Relaxed structures: Fm-3m RbF(100) on Immm CsO(011)

8 cells of RbF(100) on 6 of CsO(011), with [01-1] along [3-11]; the film is strained by +2.4% and −1.3% in the plane and +0.0% along its normal. The learned potential PET-MAD placed the film on the substrate, for up to three pairs of terminations. DFT then relaxed up to 6 Å on each side of the interface, with the rest of the substrate held and the rest of the film rigid, and the same atoms of each slab alone.

The interface (48 Cs, 56 F, 48 O and 56 Rb atoms), relaxed in r2SCAN+rVV10:
208
Lattice="-6.4211 4.9187 0 -6.4211 -14.7561 0 0 0 50.4" pbc="T T F"
Cs -6.438 -13.177 6.643
Cs -8.578 -8.258 6.643
Cs -4.298 -8.258 6.643
Cs -6.438 -3.34 6.643
Cs -2.157 -3.34 6.643
Cs -4.298 1.579 6.643
O -10.722 -10.103 7.367
O -6.441 -10.103 7.367
O -8.581 -5.184 7.367
O -4.301 -5.184 7.367
O -6.441 -0.266 7.367
O -2.16 -0.266 7.367
O -10.72 -9.093 8.482
O -6.44 -9.093 8.482
O -8.58 -4.174 8.482
O -4.299 -4.174 8.482
O -6.44 0.745 8.482
O -2.159 0.745 8.482
Cs -8.574 -10.999 9.125
Cs -10.715 -6.08 9.125
Cs -6.434 -6.08 9.125
Cs -8.574 -1.161 9.125
Cs -4.294 -1.161 9.125
Cs -6.434 3.757 9.125
Cs -10.702 -8.94 11.588
Cs -6.421 -8.94 11.588
Cs -8.561 -4.021 11.588
Cs -4.281 -4.021 11.588
Cs -6.421 0.898 11.588
Cs -2.14 0.898 11.588
O -8.561 -10.846 12.223
O -10.702 -5.927 12.223
O -6.421 -5.927 12.223
O -8.561 -1.008 12.223
O -4.281 -1.008 12.223
O -6.421 3.91 12.223
O -8.561 -9.868 13.369
O -10.702 -4.949 13.369
O -6.421 -4.949 13.369
O -8.561 -0.03 13.369
O -4.281 -0.03 13.369
O -6.421 4.888 13.369
Cs -6.421 -11.774 14.005
Cs -8.561 -6.855 14.005
Cs -4.281 -6.855 14.005
Cs -6.421 -1.937 14.005
Cs -2.14 -1.937 14.005
Cs -4.281 2.982 14.005
Cs -6.421 -14.634 16.445
Cs -8.561 -9.716 16.445
Cs -4.281 -9.716 16.445
Cs -6.421 -4.797 16.445
Cs -2.14 -4.797 16.445
Cs -4.281 0.122 16.445
O -6.421 -11.622 17.08
O -8.561 -6.703 17.08
O -4.281 -6.703 17.08
O -6.421 -1.784 17.08
O -2.14 -1.784 17.08
O -4.281 3.134 17.08
O -10.702 -10.644 18.227
O -6.421 -10.644 18.227
O -8.561 -5.725 18.227
O -4.281 -5.725 18.227
O -6.421 -0.807 18.227
O -2.14 -0.807 18.227
Cs -8.561 -12.55 18.862
Cs -10.702 -7.631 18.862
Cs -6.421 -7.631 18.862
Cs -8.561 -2.713 18.862
Cs -4.281 -2.713 18.862
Cs -6.421 2.206 18.862
Cs -10.704 -10.533 21.287
Cs -6.431 -10.439 21.312
Cs -6.391 -0.692 21.338
Cs -2.113 -0.728 21.318
Cs -4.282 -5.578 21.351
Cs -8.564 -5.524 21.351
O -8.563 -12.413 21.967
O -10.714 -7.454 21.956
O -6.449 -7.48 22.045
O -4.244 -2.636 22.045
O -6.379 2.262 21.975
O -8.556 -2.579 22.11
O -10.732 -6.429 23.049
O -6.377 3.311 23.042
O -8.563 -11.379 23.05
O -6.464 -6.439 23.121
O -4.223 -1.564 23.088
O -8.547 -1.517 23.164
Cs -6.405 -13.294 23.625
Cs -8.661 -8.363 23.727
Cs -4.339 -8.286 23.826
Cs -2.078 -3.522 23.792
Cs -6.398 -3.417 23.827
Cs -4.191 1.433 23.753
Rb -9.809 -10.754 26.785
Rb -8.244 -2.075 26.804
Rb -2.664 -1.446 26.826
F -10.177 -8.036 26.948
Rb -10.59 -5.332 26.886
F -2.226 -4.214 26.934
F -3.052 1.266 26.928
F -6.988 -10.399 27.016
Rb -7.326 -7.608 26.969
F -4.567 -7.429 26.951
F -7.786 -4.84 26.956
Rb -4.982 -4.637 26.969
F -5.46 -1.855 26.985
Rb -5.881 0.963 27.001
Rb -6.632 -13.175 27.115
F -6.238 3.746 27.051
F -9.818 -10.745 29.675
Rb -7.019 -10.396 29.732
Rb -10.197 -7.994 29.714
F -7.399 -7.622 29.722
Rb -4.579 -7.385 29.711
F -10.618 -5.235 29.692
Rb -7.823 -4.853 29.703
F -5.003 -4.612 29.713
Rb -2.21 -4.253 29.709
F -8.226 -2.09 29.68
Rb -5.421 -1.833 29.709
F -2.615 -1.492 29.675
F -5.821 0.941 29.73
Rb -3.022 1.263 29.713
Rb -6.213 3.714 29.74
F -6.615 -13.176 29.779
Rb -6.613 -13.19 32.505
Rb -9.823 -10.73 32.505
F -7.014 -10.423 32.505
F -10.225 -7.963 32.505
Rb -7.415 -7.656 32.505
F -4.606 -7.349 32.505
Rb -10.626 -5.197 32.505
F -7.817 -4.889 32.505
Rb -5.007 -4.582 32.505
F -2.198 -4.274 32.505
Rb -8.218 -2.123 32.505
F -5.409 -1.815 32.505
Rb -2.6 -1.508 32.505
Rb -5.81 0.952 32.505
F -3.001 1.259 32.505
F -6.212 3.718 32.505
F -6.613 -13.19 35.3
F -9.823 -10.73 35.3
Rb -7.014 -10.423 35.3
Rb -10.225 -7.963 35.3
F -7.415 -7.656 35.3
Rb -4.606 -7.349 35.3
F -10.626 -5.197 35.3
Rb -7.817 -4.889 35.3
F -5.007 -4.582 35.3
Rb -2.198 -4.274 35.3
F -8.218 -2.123 35.3
Rb -5.409 -1.815 35.3
F -2.6 -1.508 35.3
F -5.81 0.952 35.3
Rb -3.001 1.259 35.3
Rb -6.212 3.718 35.3
Rb -6.613 -13.19 38.095
Rb -9.823 -10.73 38.095
F -7.014 -10.423 38.095
F -10.225 -7.963 38.095
Rb -7.415 -7.656 38.095
F -4.606 -7.349 38.095
Rb -10.626 -5.197 38.095
F -7.817 -4.889 38.095
Rb -5.007 -4.582 38.095
F -2.198 -4.274 38.095
Rb -8.218 -2.123 38.095
F -5.409 -1.815 38.095
Rb -2.6 -1.508 38.095
Rb -5.81 0.952 38.095
F -3.001 1.259 38.095
F -6.212 3.718 38.095
F -6.615 -13.187 40.917
F -9.826 -10.727 40.917
Rb -7.004 -10.415 40.887
Rb -10.215 -7.955 40.887
F -7.418 -7.653 40.917
Rb -4.596 -7.341 40.887
F -10.628 -5.194 40.917
Rb -7.807 -4.881 40.887
F -5.01 -4.579 40.917
Rb -2.189 -4.266 40.887
F -8.22 -2.12 40.917
Rb -5.399 -1.807 40.887
F -2.602 -1.505 40.917
F -5.813 0.955 40.917
Rb -2.991 1.267 40.887
Rb -6.202 3.727 40.887
F -7.016 -10.425 43.634
F -10.227 -7.966 43.634
F -4.608 -7.351 43.634
F -7.819 -4.892 43.634
F -2.2 -4.277 43.634
F -5.411 -1.817 43.634
F -3.003 1.257 43.634
F -6.213 3.716 43.634
Rb -6.614 -13.19 43.687
Rb -9.824 -10.731 43.687
Rb -7.416 -7.657 43.687
Rb -10.627 -5.198 43.687
Rb -5.008 -4.583 43.687
Rb -8.219 -2.123 43.687
Rb -2.601 -1.508 43.687
Rb -5.811 0.951 43.687

The strained slab of Fm-3m RbF(100) alone (56 F and 56 Rb atoms), relaxed in r2SCAN+rVV10:
112
Lattice="-6.4211 4.9187 0 -6.4211 -14.7561 0 0 0 30.24" pbc="T T F"
Rb -6.607 -13.186 6.732
Rb -9.817 -10.726 6.732
Rb -7.409 -7.652 6.732
Rb -10.62 -5.193 6.732
Rb -5.001 -4.578 6.732
Rb -8.212 -2.119 6.732
Rb -2.593 -1.504 6.732
Rb -5.804 0.956 6.732
F -7.009 -10.419 6.786
F -10.219 -7.96 6.786
F -4.601 -7.345 6.786
F -7.811 -4.885 6.786
F -2.193 -4.271 6.786
F -5.403 -1.811 6.786
F -2.995 1.263 6.786
F -6.206 3.722 6.786
F -6.607 -13.185 9.508
F -9.818 -10.725 9.508
Rb -7.007 -10.418 9.538
Rb -10.218 -7.959 9.538
F -7.41 -7.651 9.508
Rb -4.599 -7.344 9.538
F -10.62 -5.192 9.508
Rb -7.81 -4.885 9.538
F -5.002 -4.577 9.508
Rb -2.191 -4.27 9.538
F -8.213 -2.118 9.508
Rb -5.402 -1.811 9.538
F -2.594 -1.503 9.508
F -5.805 0.957 9.508
Rb -2.994 1.263 9.538
Rb -6.204 3.723 9.538
Rb -6.605 -13.186 12.327
Rb -9.815 -10.726 12.327
F -7.006 -10.419 12.327
F -10.217 -7.96 12.327
Rb -7.408 -7.652 12.327
F -4.598 -7.345 12.327
Rb -10.618 -5.193 12.327
F -7.809 -4.885 12.327
Rb -5 -4.578 12.327
F -2.19 -4.271 12.327
Rb -8.21 -2.119 12.327
F -5.401 -1.811 12.327
Rb -2.592 -1.504 12.327
Rb -5.802 0.955 12.327
F -2.993 1.263 12.327
F -6.204 3.722 12.327
F -6.605 -13.186 15.122
F -9.815 -10.726 15.122
Rb -7.006 -10.419 15.122
Rb -10.217 -7.96 15.122
F -7.408 -7.652 15.122
Rb -4.598 -7.345 15.122
F -10.618 -5.193 15.122
Rb -7.809 -4.885 15.122
F -5 -4.578 15.122
Rb -2.19 -4.271 15.122
F -8.21 -2.119 15.122
Rb -5.401 -1.811 15.122
F -2.592 -1.504 15.122
F -5.802 0.955 15.122
Rb -2.993 1.263 15.122
Rb -6.204 3.722 15.122
Rb -6.605 -13.186 17.916
Rb -9.815 -10.726 17.916
F -7.006 -10.419 17.916
F -10.217 -7.96 17.916
Rb -7.408 -7.652 17.916
F -4.598 -7.345 17.916
Rb -10.618 -5.193 17.916
F -7.809 -4.885 17.916
Rb -5 -4.578 17.916
F -2.19 -4.271 17.916
Rb -8.21 -2.119 17.916
F -5.401 -1.811 17.916
Rb -2.592 -1.504 17.916
Rb -5.802 0.955 17.916
F -2.993 1.263 17.916
F -6.204 3.722 17.916
F -6.607 -13.183 20.738
F -9.818 -10.723 20.738
Rb -6.997 -10.411 20.708
Rb -10.207 -7.952 20.708
F -7.41 -7.649 20.738
Rb -4.589 -7.337 20.708
F -10.621 -5.19 20.738
Rb -7.799 -4.877 20.708
F -5.002 -4.575 20.738
Rb -2.181 -4.263 20.708
F -8.213 -2.116 20.738
Rb -5.391 -1.803 20.708
F -2.594 -1.501 20.738
F -5.805 0.958 20.738
Rb -2.983 1.271 20.708
Rb -6.194 3.73 20.708
Rb -6.606 -13.187 23.508
Rb -9.816 -10.727 23.508
F -7.008 -10.421 23.456
F -10.219 -7.962 23.456
Rb -7.409 -7.653 23.508
F -4.6 -7.347 23.456
Rb -10.619 -5.194 23.508
F -7.811 -4.888 23.456
Rb -5.001 -4.579 23.508
F -2.192 -4.273 23.456
Rb -8.211 -2.12 23.508
F -5.403 -1.814 23.456
Rb -2.593 -1.505 23.508
Rb -5.803 0.955 23.508
F -2.995 1.261 23.456
F -6.206 3.72 23.456
